Relaxed structures: I4/mcm TlSe(211) on P-4m2 AlInAs2(100) [zincblende (110)]

2 cells of TlSe(211) on 6 of AlInAs2(100), with [11-3] along [001]; the film is strained by +4.9% and −1.7% in the plane and −0.7% along its normal. The learned potential PET-MAD placed the film on the substrate, for up to three pairs of terminations. DFT then relaxed up to 6 Å on each side of the interface, with the rest of the substrate held and the rest of the film rigid, and the same atoms of each slab alone.

The interface (36 Al, 72 As, 36 In, 56 Se and 56 Tl atoms), relaxed in r2SCAN+rVV10:
256
Lattice="0 11.7964 0 -12.4194 -5.8982 0 0 0 60.48" pbc="T T F"
As -10.351 -1.822 7.339
As -6.212 -1.822 7.339
As -10.351 4.077 7.339
As -6.212 4.077 7.339
As -2.072 4.077 7.339
As -2.072 9.975 7.339
In -8.281 -0.44 7.994
In -4.142 -0.44 7.994
In -8.281 5.458 7.994
In -4.142 5.458 7.994
In -0.002 5.458 7.994
In -0.002 11.357 7.994
Al -10.348 -2.951 9.521
Al -10.348 2.947 9.521
Al -6.208 2.947 9.521
Al -2.068 2.947 9.521
Al -6.208 8.846 9.521
Al -2.068 8.846 9.521
As -8.278 1.599 9.585
As -4.139 1.599 9.585
As 0.001 1.599 9.585
As -8.278 7.498 9.585
As -4.139 7.498 9.585
As 0.001 7.498 9.585
As -10.346 -1.631 11.643
As -6.206 -1.631 11.643
As -10.346 4.267 11.643
As -6.206 4.267 11.643
As -2.066 4.267 11.643
As -2.066 10.165 11.643
In -12.415 -0.014 11.681
In -8.275 -0.014 11.681
In -4.136 -0.014 11.681
In -12.415 5.884 11.681
In -8.275 5.884 11.681
In -4.136 5.884 11.681
Al -10.35 -2.949 13.727
Al -6.21 -2.949 13.727
As -8.28 1.601 13.727
As -4.14 1.601 13.727
As 0 1.601 13.727
Al -10.35 2.949 13.727
Al -6.21 2.949 13.727
Al -2.07 2.949 13.727
As -8.28 7.499 13.727
As -4.14 7.499 13.727
As 0 7.499 13.727
Al -2.07 8.847 13.727
As -10.35 -1.601 15.796
As -6.21 -1.601 15.796
In -8.28 0 15.796
In -4.14 0 15.796
In 0 0 15.796
As -10.35 4.297 15.796
As -6.21 4.297 15.796
As -2.07 4.297 15.796
In -8.28 5.898 15.796
In -4.14 5.898 15.796
In 0 5.898 15.796
As -2.07 10.195 15.796
Al -10.35 -2.949 17.866
Al -6.21 -2.949 17.866
As -8.28 1.601 17.866
As -4.14 1.601 17.866
As 0 1.601 17.866
Al -10.35 2.949 17.866
Al -6.21 2.949 17.866
Al -2.07 2.949 17.866
As -8.28 7.499 17.866
As -4.14 7.499 17.866
As 0 7.499 17.866
Al -2.07 8.847 17.866
As -10.35 -1.601 19.936
As -6.21 -1.601 19.936
In -8.28 0 19.936
In -4.14 0 19.936
In 0 0 19.936
As -10.35 4.297 19.936
As -6.21 4.297 19.936
As -2.07 4.297 19.936
In -8.28 5.898 19.936
In -4.14 5.898 19.936
In 0 5.898 19.936
As -2.07 10.195 19.936
Al -10.35 -2.949 22.006
Al -6.21 -2.949 22.006
As -8.28 1.601 22.006
As -4.14 1.601 22.006
As 0 1.601 22.006
Al -10.35 2.949 22.006
Al -6.21 2.949 22.006
Al -2.07 2.949 22.006
As -8.28 7.499 22.006
As -4.14 7.499 22.006
As 0 7.499 22.006
Al -2.07 8.847 22.006
As -10.35 -1.601 24.076
As -6.21 -1.601 24.076
In -8.28 0 24.076
In -4.14 0 24.076
In 0 0 24.076
As -10.35 4.297 24.076
As -6.21 4.297 24.076
As -2.07 4.297 24.076
In -8.28 5.898 24.076
In -4.14 5.898 24.076
In 0 5.898 24.076
As -2.07 10.195 24.076
As -12.403 -4.263 26.126
As -4.148 1.597 26.141
Al -10.328 2.866 26.063
Al -6.217 2.935 26.133
Al -2.081 2.941 26.103
As -8.281 7.536 26.133
Al -2.099 8.799 26.082
Al -10.343 -2.896 26.215
Al -6.208 -2.909 26.189
As -8.268 1.523 26.228
As -4.167 7.474 26.178
As -0.007 7.457 26.205
As -10.363 4.309 28.019
As -2.127 10.304 28.012
As -2.083 4.303 28.138
In -8.249 5.84 28.125
In -0.005 0.016 28.17
As -6.165 4.308 28.18
As -6.222 -1.563 28.304
In -12.384 -0.089 28.284
In -4.216 0.098 28.293
In -4.126 5.965 28.347
As -10.322 -1.663 28.432
In -8.287 0.064 28.477
Al -2.201 8.654 29.726
Al -2.011 2.64 29.937
Al -10.159 2.839 29.915
As -8.302 7.517 30.105
Al -6.178 3.02 30.278
As -0.008 7.672 30.296
Al -6.12 8.797 30.326
Al -10.55 -3.264 30.415
As -4.152 1.616 30.407
As -0.1 1.187 30.454
As -4.045 7.418 30.572
As -8.234 1.599 30.656
Tl -1.258 4.436 31.934
Tl -10.554 4.602 31.996
Se -5.49 4.686 31.988
Tl -7.383 6.708 32.435
Se -0.272 6.986 32.582
Se -6.394 -2.533 32.716
Se -10.791 -2.634 32.765
Tl -3.648 0.051 32.816
Se -0.499 10.634 33.4
Tl -9.591 0.27 33.538
Se -6.499 0.956 33.552
Tl -3.432 8.552 33.895
Tl -0.084 1.489 34.071
Se -2.426 2.709 34.096
Tl -6.649 3.541 34.121
Se -8.779 5.305 34.212
Tl -8.921 -3.09 35.62
Tl -11.976 4.087 35.846
Tl -2.69 5.477 35.903
Se -9.797 2.491 35.972
Se -3.458 -0.702 36.142
Tl -5.594 0.923 36.059
Se -11.78 -1.604 36.416
Se -5.591 7.128 36.375
Se -11.64 -5.155 36.587
Se -5.545 3.544 36.587
Se -1.287 8.291 37.064
Se -7.517 -0.626 37.234
Tl -11.466 0.912 37.342
Tl -2.085 2.307 37.287
Tl -5.339 -2.183 37.355
Tl -8.402 5.38 37.445
Tl -11.025 -2.207 38.933
Tl -1.693 -0.718 38.933
Tl -7.903 2.231 38.933
Tl -4.815 6.64 38.933
Se -8.761 -3.67 39.155
Se -2.551 5.177 39.155
Se -4.577 1.104 39.584
Se -10.786 4.053 39.584
Se -10.741 0.301 39.859
Se -4.531 9.149 39.859
Se -0.342 2.127 40.29
Se -6.552 5.076 40.29
Tl -7.414 -0.821 40.506
Tl -4.288 3.612 40.51
Tl -10.498 6.561 40.51
Tl -1.204 8.027 40.506
Tl -3.83 0.56 42.112
Tl -10.04 3.509 42.112
Tl -0.708 4.999 42.113
Tl -6.918 7.948 42.113
Se -7.776 2.046 42.334
Se -1.566 10.893 42.334
Se -9.802 -2.027 42.764
Se -3.592 6.82 42.764
Se -3.546 3.068 43.038
Se -9.756 6.017 43.038
Se -5.567 -1.004 43.469
Se -11.777 1.945 43.469
Tl -9.513 0.481 43.689
Tl -0.22 1.947 43.686
Tl -6.429 4.896 43.686
Tl -3.304 9.328 43.689
Tl -9.055 -2.571 45.291
Tl -5.933 1.867 45.292
Tl -12.143 4.817 45.292
Tl -2.846 6.276 45.291
Se -0.582 4.813 45.513
Se -6.791 7.762 45.513
Se -2.607 0.74 45.943
Se -8.817 3.689 45.943
Se -8.771 -0.063 46.217
Se -2.561 8.785 46.217
Se -10.792 -4.135 46.649
Se -4.582 4.713 46.649
Tl -5.444 -1.185 46.865
Tl -11.654 1.765 46.865
Tl -2.319 3.248 46.868
Tl -8.528 6.197 46.868
Tl -11.158 -1.264 48.471
Tl -1.861 0.196 48.471
Tl -8.071 3.145 48.471
Tl -4.949 7.584 48.471
Se -5.824 1.659 48.69
Se -12.034 4.608 48.69
Se -7.823 -2.457 49.171
Se -1.613 6.39 49.171
Se -1.562 2.697 49.372
Se -7.772 5.646 49.372
Se -3.61 -1.372 49.806
Se -9.819 1.577 49.806
Tl -7.587 0.065 49.943
Tl -1.377 8.913 49.943
Tl -10.455 -4.28 50.06
Tl -4.245 4.567 50.06
Tl -4.316 1.554 51.663
Tl -10.525 4.503 51.663
Tl -7.091 -2.862 51.784
Tl -0.881 5.986 51.784
Se -11.153 -1.522 51.927
Se -4.943 7.325 51.927
Se -6.828 -0.317 52.514
Tl -0.712 2.645 52.526
Tl -6.922 5.594 52.526
Se -0.618 8.53 52.514
Se -0.647 0.134 52.582
Se -6.856 3.083 52.582
Se -2.644 4.392 52.979
Se -8.853 7.341 52.979
Tl -9.479 1.315 53.081
Tl -3.269 10.162 53.081

The strained slab of I4/mcm TlSe(211) alone (56 Se and 56 Tl atoms), relaxed in r2SCAN+rVV10:
112
Lattice="0 11.7964 0 -12.4194 -5.8982 0 0 0 33.6" pbc="T T F"
Se -10.688 -3.273 6.723
Tl -3.851 -0.263 6.672
Tl -10.061 2.687 6.672
Se -4.478 5.574 6.723
Se -6.476 -1.976 7.135
Se -0.266 6.872 7.136
Se -6.488 1.411 7.186
Tl -0.207 4.354 7.205
Tl -6.417 7.303 7.205
Se -0.278 10.258 7.186
Se -2.182 2.606 7.774
Se -8.392 5.556 7.774
Tl -0.016 1.01 7.923
Tl -6.226 3.959 7.923
Tl -8.998 -0.461 8.049
Tl -2.789 8.386 8.049
Tl -9.108 -3.478 9.642
Tl -2.899 5.37 9.642
Tl -5.756 1.034 9.767
Tl -11.966 3.983 9.767
Se -3.519 -0.484 9.893
Se -9.729 2.465 9.893
Se -11.78 -1.613 10.311
Se -5.57 7.234 10.311
Se -11.729 -5.287 10.549
Se -5.519 3.56 10.549
Se -7.524 -0.564 11.018
Se -1.315 8.283 11.018
Tl -5.276 -2.062 11.209
Tl -11.486 0.887 11.209
Tl -2.14 2.363 11.163
Tl -8.35 5.312 11.163
Tl -11.044 -2.172 12.84
Tl -1.713 -0.683 12.84
Tl -7.922 2.267 12.84
Tl -4.835 6.675 12.84
Se -8.78 -3.635 13.062
Se -2.571 5.212 13.062
Se -4.596 1.139 13.491
Se -10.806 4.088 13.491
Se -10.76 0.336 13.765
Se -4.55 9.184 13.765
Se -0.362 2.162 14.197
Se -6.571 5.112 14.197
Tl -7.433 -0.786 14.413
Tl -4.308 3.647 14.416
Tl -10.518 6.596 14.416
Tl -1.224 8.062 14.413
Tl -3.85 0.595 16.019
Tl -10.06 3.544 16.019
Tl -0.728 5.034 16.019
Tl -6.938 7.983 16.019
Se -7.795 2.081 16.241
Se -1.586 10.928 16.241
Se -9.821 -1.992 16.671
Se -3.611 6.855 16.671
Se -3.566 3.103 16.945
Se -9.775 6.053 16.945
Se -5.587 -0.969 17.376
Se -11.796 1.981 17.376
Tl -9.533 0.516 17.596
Tl -0.239 1.982 17.592
Tl -6.449 4.931 17.592
Tl -3.323 9.364 17.596
Tl -9.075 -2.536 19.198
Tl -5.953 1.903 19.199
Tl -12.162 4.852 19.199
Tl -2.865 6.312 19.198
Se -0.601 4.848 19.42
Se -6.811 7.797 19.42
Se -2.626 0.775 19.85
Se -8.836 3.724 19.85
Se -8.79 -0.028 20.124
Se -2.581 8.82 20.124
Se -10.811 -4.1 20.556
Se -4.602 4.748 20.556
Tl -5.464 -1.149 20.772
Tl -11.674 1.8 20.772
Tl -2.338 3.283 20.775
Tl -8.548 6.232 20.775
Tl -11.178 -1.228 22.378
Tl -1.88 0.231 22.378
Tl -8.09 3.18 22.378
Tl -4.968 7.619 22.378
Se -5.844 1.694 22.596
Se -12.053 4.643 22.596
Se -7.842 -2.422 23.078
Se -1.632 6.425 23.078
Se -1.582 2.732 23.278
Se -7.791 5.681 23.278
Se -3.629 -1.337 23.713
Se -9.839 1.613 23.713
Tl -7.606 0.1 23.849
Tl -1.397 8.948 23.849
Tl -10.474 -4.245 23.967
Tl -4.265 4.602 23.967
Tl -4.335 1.589 25.57
Tl -10.545 4.538 25.57
Tl -7.11 -2.826 25.691
Tl -0.901 6.021 25.691
Se -11.172 -1.487 25.834
Se -4.963 7.361 25.834
Se -6.848 -0.282 26.421
Tl -0.731 2.68 26.433
Tl -6.941 5.629 26.433
Se -0.638 8.565 26.421
Se -0.666 0.169 26.489
Se -6.876 3.118 26.489
Se -2.663 4.427 26.886
Se -8.873 7.376 26.886
Tl -9.498 1.35 26.987
Tl -3.288 10.197 26.987

The interface (36 Al, 72 As, 36 In, 56 Se and 56 Tl atoms), relaxed in r2SCAN+rVV10:
256
Lattice="0 11.7964 0 -12.4194 -5.8982 0 0 0 60.48" pbc="T T F"
As -8.284 1.471 7.314
As -4.144 1.471 7.314
As -0.004 1.471 7.314
As -8.284 7.369 7.314
As -4.144 7.369 7.314
As -0.004 7.369 7.314
Al -10.353 -3.343 8.057
Al -10.353 2.555 8.057
Al -6.213 2.555 8.057
Al -2.074 2.555 8.057
Al -6.213 8.454 8.057
Al -2.074 8.454 8.057
In -12.418 -5.864 9.546
In -12.418 0.035 9.546
In -8.278 0.035 9.546
In -4.138 0.035 9.546
In -8.278 5.933 9.546
In -4.138 5.933 9.546
As -10.349 -1.577 9.724
As -6.209 -1.577 9.724
As -10.349 4.321 9.724
As -6.209 4.321 9.724
As -2.07 4.321 9.724
As -2.07 10.22 9.724
As -8.28 1.577 11.711
As -4.14 1.577 11.711
As 0 1.577 11.711
As -8.28 7.475 11.711
As -4.14 7.475 11.711
As 0 7.475 11.711
Al -10.35 -2.966 11.767
Al -10.35 2.933 11.767
Al -6.21 2.933 11.767
Al -2.07 2.933 11.767
Al -6.21 8.831 11.767
Al -2.07 8.831 11.767
As -10.35 -1.601 13.81
As -6.21 -1.601 13.81
In -8.28 0 13.81
In -4.14 0 13.81
In 0 0 13.81
As -10.35 4.297 13.81
As -6.21 4.297 13.81
As -2.07 4.297 13.81
In -8.28 5.898 13.81
In -4.14 5.898 13.81
In 0 5.898 13.81
As -2.07 10.195 13.81
Al -10.35 -2.949 15.879
Al -6.21 -2.949 15.879
As -8.28 1.601 15.879
As -4.14 1.601 15.879
As 0 1.601 15.879
Al -10.35 2.949 15.879
Al -6.21 2.949 15.879
Al -2.07 2.949 15.879
As -8.28 7.499 15.879
As -4.14 7.499 15.879
As 0 7.499 15.879
Al -2.07 8.847 15.879
As -10.35 -1.601 17.949
As -6.21 -1.601 17.949
In -8.28 0 17.949
In -4.14 0 17.949
In 0 0 17.949
As -10.35 4.297 17.949
As -6.21 4.297 17.949
As -2.07 4.297 17.949
In -8.28 5.898 17.949
In -4.14 5.898 17.949
In 0 5.898 17.949
As -2.07 10.195 17.949
Al -10.35 -2.949 20.019
Al -6.21 -2.949 20.019
As -8.28 1.601 20.019
As -4.14 1.601 20.019
As 0 1.601 20.019
Al -10.35 2.949 20.019
Al -6.21 2.949 20.019
Al -2.07 2.949 20.019
As -8.28 7.499 20.019
As -4.14 7.499 20.019
As 0 7.499 20.019
Al -2.07 8.847 20.019
As -10.35 -1.601 22.089
As -6.21 -1.601 22.089
In -8.28 0 22.089
In -4.14 0 22.089
In 0 0 22.089
As -10.35 4.297 22.089
As -6.21 4.297 22.089
As -2.07 4.297 22.089
In -8.28 5.898 22.089
In -4.14 5.898 22.089
In 0 5.898 22.089
As -2.07 10.195 22.089
Al -10.35 -2.949 24.159
Al -6.21 -2.949 24.159
As -8.28 1.601 24.159
As -4.14 1.601 24.159
As 0 1.601 24.159
Al -10.35 2.949 24.159
Al -6.21 2.949 24.159
Al -2.07 2.949 24.159
As -8.28 7.499 24.159
As -4.14 7.499 24.159
As 0 7.499 24.159
Al -2.07 8.847 24.159
As -10.35 -1.573 26.186
As -6.201 -1.565 26.199
In -0.012 0.022 26.233
As -10.36 4.31 26.201
As -6.185 4.304 26.193
In -8.271 5.886 26.215
In -4.13 5.905 26.232
As -2.089 10.248 26.167
In -8.265 0.024 26.25
In -4.146 0.075 26.325
As -2.086 4.261 26.279
In -0.023 5.89 26.259
Al -10.379 -2.962 28.208
As -4.14 7.598 28.23
Al -2.06 8.92 28.218
Al -6.221 -2.87 28.283
As -8.204 1.685 28.285
Al -10.326 2.965 28.265
Al -6.107 3.006 28.283
As -8.297 7.543 28.27
As -0.015 7.543 28.307
As -0.038 1.64 28.354
Al -2.173 2.907 28.375
As -4.16 1.479 28.568
In -12.339 5.504 29.932
As -10.376 -1.375 30.037
In -8.341 5.599 29.962
In -8.125 -0.061 30.203
As -6.183 4.298 30.33
As -2.166 4.5 30.334
In -4.312 6.063 30.301
As -2.014 10.022 30.361
As -6.321 -1.892 30.491
As -10.316 4.043 30.458
In -0.024 6.05 30.471
In -4.19 -0.404 30.66
Tl -5.655 1.983 32.089
Se -2.46 3.206 32.323
Tl -10.313 -1.713 32.672
Se -4.338 7.159 32.679
Se -8.316 0.368 32.884
Se -12.234 0.357 33.15
Tl -7.935 6.317 33.087
Tl -1.806 8.866 33.099
Se -3.973 -0.507 33.381
Se -10.634 4.678 33.555
Tl -6.329 -2.359 33.685
Tl -10.164 2.093 33.86
Tl -4.061 4.816 33.912
Se -10.506 -3.875 33.976
Tl -1.167 0.49 34.19
Se -6.409 3.655 34.315
Tl -6.382 0.665 35.62
Tl -0.115 3.475 35.794
Tl -9.83 4.932 36.093
Se -7.503 6.434 36.096
Se -1.126 9.629 36.245
Se -3.236 1.858 36.443
Se -3.094 5.293 36.435
Se -9.44 -1.122 36.466
Tl -3.099 7.867 36.481
Se -9.441 2.331 36.553
Se -5.133 -2.294 37.033
Tl -9.14 -3.642 37.319
Se -11.459 -5.123 37.369
Tl -3.041 -0.634 37.407
Tl -12.029 0.644 37.44
Tl -6.112 3.708 37.44
Tl -8.726 -0.592 38.997
Tl -2.517 2.357 38.997
Tl -11.814 3.817 38.998
Tl -5.604 6.766 38.998
Se -6.462 0.871 39.219
Se -0.253 3.82 39.219
Se -8.488 4.944 39.649
Se -2.278 7.894 39.649
Se -8.442 -3.1 39.923
Se -2.232 -0.151 39.923
Se -10.463 0.972 40.355
Se -4.253 3.921 40.355
Tl -11.325 -4.927 40.571
Tl -5.116 -1.978 40.571
Tl -8.2 2.436 40.574
Tl -1.99 5.385 40.574
Tl -10.829 -1.899 42.177
Tl -4.62 1.05 42.177
Tl -7.742 5.488 42.176
Tl -1.532 8.437 42.176
Se -11.687 4.002 42.398
Se -5.478 6.951 42.398
Se -7.503 -0.772 42.828
Se -1.293 2.177 42.828
Se -7.457 2.98 43.102
Se -1.248 5.929 43.102
Se -9.478 7.052 43.534
Se -3.269 10.001 43.534
Tl -10.341 1.153 43.75
Tl -4.131 4.102 43.75
Tl -7.215 -3.28 43.753
Tl -1.005 -0.331 43.753
Tl -6.757 -0.228 45.356
Tl -0.547 2.721 45.356
Tl -9.845 4.181 45.356
Tl -3.635 7.13 45.356
Se -10.702 -1.714 45.578
Se -4.493 1.235 45.578
Se -6.518 5.308 46.008
Se -0.308 8.257 46.008
Se -6.473 -2.736 46.282
Se -0.263 0.213 46.282
Se -8.493 1.336 46.713
Se -2.284 4.285 46.713
Tl -6.23 2.8 46.933
Tl -0.02 5.749 46.933
Tl -9.356 7.233 46.929
Tl -3.146 10.182 46.929
Tl -8.86 -1.535 48.536
Tl -2.65 1.414 48.536
Tl -11.982 2.903 48.535
Tl -5.772 5.852 48.535
Se -9.736 4.39 48.754
Se -3.526 7.339 48.754
Se -11.734 -3.291 49.235
Se -5.524 -0.342 49.235
Se -11.683 0.402 49.436
Se -5.473 3.351 49.436
Se -7.521 7.42 49.871
Se -1.311 10.369 49.871
Tl -11.498 5.983 50.007
Tl -5.288 8.932 50.007
Tl -8.156 1.482 50.124
Tl -1.947 4.431 50.124
Tl -8.227 4.494 51.728
Tl -2.017 7.443 51.728
Tl -11.002 -2.886 51.849
Tl -4.793 0.063 51.849
Se -8.855 -1.277 51.991
Se -2.645 1.672 51.991
Tl -10.833 0.454 52.591
Se -10.768 2.966 52.646
Tl -4.623 3.403 52.591
Se -4.558 5.915 52.646
Se -10.739 6.366 52.579
Se -4.53 9.315 52.579
Se -6.555 1.657 53.044
Se -0.345 4.606 53.044
Tl -7.18 7.683 53.145
Tl -0.971 10.632 53.145
